Relaxed structures: Ima2 Sr2In2O5(100) on R3m BaTiO3(11-20)

2 cells of Sr2In2O5(100) on 3 of BaTiO3(11-20), with [001] along [1-102]; the film is strained by −0.9% and −2.7% in the plane and +1.9% along its normal. The learned potential PET-MAD placed the film on the substrate, for up to three pairs of terminations. DFT then relaxed up to 6 Å on each side of the interface, with the rest of the substrate held and the rest of the film rigid, and the same atoms of each slab alone.

The interface (21 Ba, 24 In, 123 O, 24 Sr and 21 Ti atoms), relaxed in r2SCAN+rVV10:
213
Lattice="0.0153 5.6645 0 -12.0047 0 0 0 0 57.6" pbc="T T F"
O -10.03 4.232 6.508
O -6.028 4.232 6.508
O -2.026 4.232 6.508
Ba -8.007 5.642 7.54
Ba -4.006 5.642 7.54
Ba -0.004 5.642 7.54
O -8.044 2.667 7.683
O -4.043 2.667 7.683
O -0.041 2.667 7.683
Ti -10 3.031 7.763
Ti -5.999 3.031 7.763
Ti -1.997 3.031 7.763
O -10.047 1.244 9.024
O -6.046 1.244 9.024
O -2.044 1.244 9.024
O -10.034 4.158 9.174
O -6.033 4.158 9.174
O -2.031 4.158 9.174
Ti -9.947 0.079 10.481
Ti -5.945 0.079 10.481
Ti -1.943 0.079 10.481
Ba -7.998 2.823 10.538
Ba -3.997 2.823 10.538
Ba 0.005 2.823 10.538
O -8.064 5.612 10.485
O -4.062 5.612 10.485
O -0.061 5.612 10.485
O -10.043 1.338 11.903
O -6.042 1.338 11.903
O -2.04 1.338 11.903
O -10.036 4.17 11.938
O -6.034 4.17 11.938
O -2.032 4.17 11.938
O -8.064 2.771 13.334
O -4.062 2.771 13.334
O -0.06 2.771 13.334
Ti -9.958 2.886 13.334
Ti -5.956 2.886 13.334
Ti -1.955 2.886 13.334
Ba -7.99 5.661 13.334
Ba -3.989 5.661 13.334
Ba 0.013 5.661 13.334
O -10.036 4.17 14.729
O -6.034 4.17 14.729
O -2.032 4.17 14.729
O -10.043 1.338 14.765
O -6.042 1.338 14.765
O -2.04 1.338 14.765
Ti -9.966 0.054 16.16
Ti -5.964 0.054 16.16
Ti -1.962 0.054 16.16
Ba -7.998 2.829 16.16
Ba -3.997 2.829 16.16
Ba 0.005 2.829 16.16
O -8.056 5.604 16.16
O -4.054 5.604 16.16
O -0.053 5.604 16.16
O -10.043 1.338 17.556
O -6.042 1.338 17.556
O -2.04 1.338 17.556
O -10.036 4.17 17.591
O -6.034 4.17 17.591
O -2.032 4.17 17.591
O -8.064 2.771 18.987
O -4.062 2.771 18.987
O -0.06 2.771 18.987
Ti -9.958 2.886 18.987
Ti -5.956 2.886 18.987
Ti -1.955 2.886 18.987
Ba -7.99 5.661 18.987
Ba -3.989 5.661 18.987
Ba 0.013 5.661 18.987
O -10.055 1.329 20.437
O -6.036 1.341 20.4
O -2.034 1.363 20.446
O -10.046 4.154 20.368
O -6.027 4.173 20.355
O -2.027 4.192 20.413
Ba -4.056 2.82 21.743
Ti -6.017 0.038 21.826
Ti -1.943 0.03 21.756
Ba -11.924 2.817 21.821
Ba -8.026 2.827 21.786
O -8.038 5.606 21.773
O -4.047 5.627 21.823
O -0.094 5.614 21.834
Ti -9.899 0.04 21.918
O -6.075 1.345 23.17
O -10.034 1.359 23.231
O -10.033 4.196 23.226
O -6.015 4.186 23.154
O -2.011 1.339 23.308
O -2.02 4.247 23.308
O -4.006 2.739 24.428
Ti -2.078 2.84 24.44
Ti -6.085 2.841 24.541
Ba -4.094 5.636 24.522
O -7.972 2.833 24.648
O -0.172 2.805 24.728
Ti -9.826 2.866 24.706
Ba -11.924 5.622 24.733
Ba -7.935 0.004 25.498
O -5.756 1.459 25.917
O -5.768 4.175 25.888
O -10.024 1.488 26.02
O -10.142 4.107 26.039
O -2.372 3.213 26.375
In -4.394 2.836 26.732
In -11.727 2.558 26.797
O -0.67 0.785 27.241
O -7.847 0.011 28.284
Sr -10.53 5.505 28.331
O -5.36 2.834 28.491
O -11.732 3.427 28.603
Sr -7.912 2.667 28.715
Sr -5.434 5.557 28.725
Sr -1.96 2.401 28.852
O -3.687 1.052 30.224
O -9.714 1.27 30.239
O -3.254 3.925 30.262
O -9.362 4.014 30.301
In -8.056 5.608 30.522
In -4.981 2.749 30.602
In -11.097 2.82 30.585
In -1.985 5.479 30.748
O -0.734 1.436 30.764
O -6.696 1.509 30.752
O -6.339 4.354 30.78
O -0.436 4.224 31.288
Sr -4.953 0.024 32.321
Sr -10.887 0.062 32.311
Sr -8.194 2.866 32.294
Sr -2.143 2.788 32.378
O -10.599 2.577 32.816
O -4.597 2.577 32.816
O -8.49 5.402 32.819
O -2.488 5.402 32.819
In -7.703 0.169 34.63
In -1.701 0.169 34.63
O -7.373 2.26 34.63
O -1.371 2.26 34.63
In -11.403 2.993 34.63
In -5.401 2.993 34.63
O -11.72 5.085 34.63
O -5.717 5.085 34.63
O -10.596 2.571 36.441
O -4.594 2.571 36.441
O -8.492 5.399 36.44
O -2.489 5.399 36.44
Sr -8.183 2.833 36.938
Sr -2.181 2.833 36.938
Sr -10.904 5.647 36.933
Sr -4.902 5.647 36.933
O -6.569 1.37 38.406
O -0.567 1.37 38.406
O -6.504 4.207 38.403
O -0.501 4.207 38.403
In -11.042 2.765 38.67
In -5.04 2.765 38.67
In -8.033 5.599 38.668
In -2.03 5.599 38.668
O -9.517 1.371 38.938
O -3.514 1.371 38.938
O -9.558 4.197 38.931
O -3.556 4.197 38.931
Sr -7.91 2.814 40.406
Sr -1.908 2.814 40.406
Sr -11.174 5.659 40.403
Sr -5.172 5.659 40.403
O -11.499 2.57 40.898
O -5.497 2.57 40.898
O -7.59 5.409 40.896
O -1.588 5.409 40.896
In -8.409 0.161 42.709
In -2.407 0.161 42.709
O -8.726 2.253 42.709
O -2.724 2.253 42.709
In -10.697 3.001 42.71
In -4.694 3.001 42.71
O -10.367 5.092 42.71
O -4.364 5.092 42.71
O -11.501 2.567 44.52
O -5.498 2.567 44.52
O -7.588 5.404 44.521
O -1.585 5.404 44.521
Sr -11.192 0.001 45.017
Sr -5.19 0.001 45.017
Sr -7.911 2.815 45.013
Sr -1.908 2.815 45.013
O -9.568 4.211 46.381
O -3.566 4.211 46.381
O -9.522 1.354 46.464
O -3.519 1.354 46.464
In -11.008 2.767 46.669
In -5.006 2.767 46.669
In -8.005 5.595 46.827
In -2.003 5.595 46.827
O -6.496 1.365 47.019
O -0.493 1.365 47.019
O -6.452 4.192 46.988
O -0.45 4.192 46.988
Sr -10.79 5.605 48.385
Sr -4.787 5.605 48.385
Sr -8.086 2.871 48.696
Sr -2.083 2.871 48.696
O -8.47 5.388 48.86
O -2.467 5.388 48.86
O -10.531 2.692 49.036
O -4.529 2.692 49.036
In -11.425 2.758 50.799
In -5.423 2.758 50.799
O -7.307 2.715 51.091
O -1.305 2.715 51.091

The strained slab of Ima2 Sr2In2O5(100) alone (24 In, 60 O and 24 Sr atoms), relaxed in r2SCAN+rVV10:
108
Lattice="0.0153 5.6645 0 -12.0047 0 0 0 0 38.4" pbc="T T F"
O -1.111 2.085 6.556
In -11.284 2.086 7.321
In -2.361 0.727 7.392
O -9.703 1.05 7.763
O -3.966 1.646 8.043
O -1.472 5.481 8.989
O -11.451 3.02 9.144
Sr -8.345 2.581 9.322
O -7.359 4.8 9.318
Sr -5.197 0.129 9.467
Sr -1.985 2.976 9.552
Sr -10.953 5.423 9.571
O -3.678 4.319 10.821
O -6.601 1.547 11.025
O -9.549 1.219 11.096
O -3.503 1.516 11.173
O -9.549 4.075 11.186
In -7.926 5.464 11.229
In -11.083 2.699 11.342
In -2.065 5.639 11.28
In -5.083 2.9 11.479
O -0.558 1.307 11.603
O -0.639 4.132 11.566
O -6.423 4.308 12.131
Sr -8.218 2.772 13.023
Sr -10.859 5.588 13.044
Sr -2.134 2.805 13.081
Sr -4.854 0.096 13.157
O -10.6 2.583 13.561
O -4.597 2.583 13.561
O -8.491 5.409 13.564
O -2.489 5.409 13.564
In -7.703 0.175 15.375
In -1.701 0.175 15.375
O -7.373 2.266 15.375
O -1.371 2.266 15.375
In -11.403 2.999 15.375
In -5.401 2.999 15.375
O -11.72 5.092 15.375
O -5.718 5.092 15.375
O -10.597 2.578 17.186
O -4.594 2.578 17.186
O -8.492 5.406 17.185
O -2.49 5.406 17.185
Sr -8.184 2.839 17.682
Sr -2.181 2.839 17.682
Sr -10.904 5.654 17.678
Sr -4.902 5.654 17.678
O -6.504 4.213 19.148
O -0.502 4.213 19.148
O -6.569 1.376 19.15
O -0.567 1.376 19.15
In -11.042 2.772 19.414
In -5.04 2.772 19.414
In -8.033 5.605 19.413
In -2.031 5.605 19.413
O -9.517 1.377 19.682
O -3.515 1.377 19.682
O -9.559 4.204 19.676
O -3.556 4.204 19.676
Sr -11.19 0.001 21.147
Sr -5.188 0.001 21.147
Sr -7.91 2.821 21.151
Sr -1.908 2.821 21.151
O -11.5 2.576 21.643
O -5.497 2.576 21.643
O -7.591 5.416 21.64
O -1.589 5.416 21.64
In -8.41 0.167 23.454
In -2.407 0.167 23.454
O -8.726 2.26 23.454
O -2.724 2.26 23.454
In -10.697 3.008 23.454
In -4.695 3.008 23.454
O -10.367 5.098 23.454
O -4.365 5.098 23.454
O -11.501 2.574 25.264
O -5.499 2.574 25.264
O -7.588 5.41 25.265
O -1.586 5.41 25.265
Sr -11.192 0.007 25.762
Sr -5.19 0.007 25.762
Sr -7.911 2.822 25.757
Sr -1.909 2.822 25.757
O -9.569 4.217 27.126
O -3.566 4.217 27.126
O -9.522 1.361 27.209
O -3.52 1.361 27.209
In -11.009 2.774 27.414
In -5.006 2.774 27.414
In -8.005 5.601 27.572
In -2.003 5.601 27.572
O -6.453 4.198 27.733
O -0.451 4.198 27.733
O -6.496 1.372 27.764
O -0.494 1.372 27.764
Sr -10.79 5.612 29.13
Sr -4.788 5.612 29.13
Sr -8.086 2.877 29.441
Sr -2.084 2.877 29.441
O -8.47 5.394 29.605
O -2.468 5.394 29.605
O -10.531 2.699 29.78
O -4.529 2.699 29.78
In -11.426 2.764 31.543
In -5.424 2.764 31.543
O -7.308 2.721 31.836
O -1.305 2.721 31.836
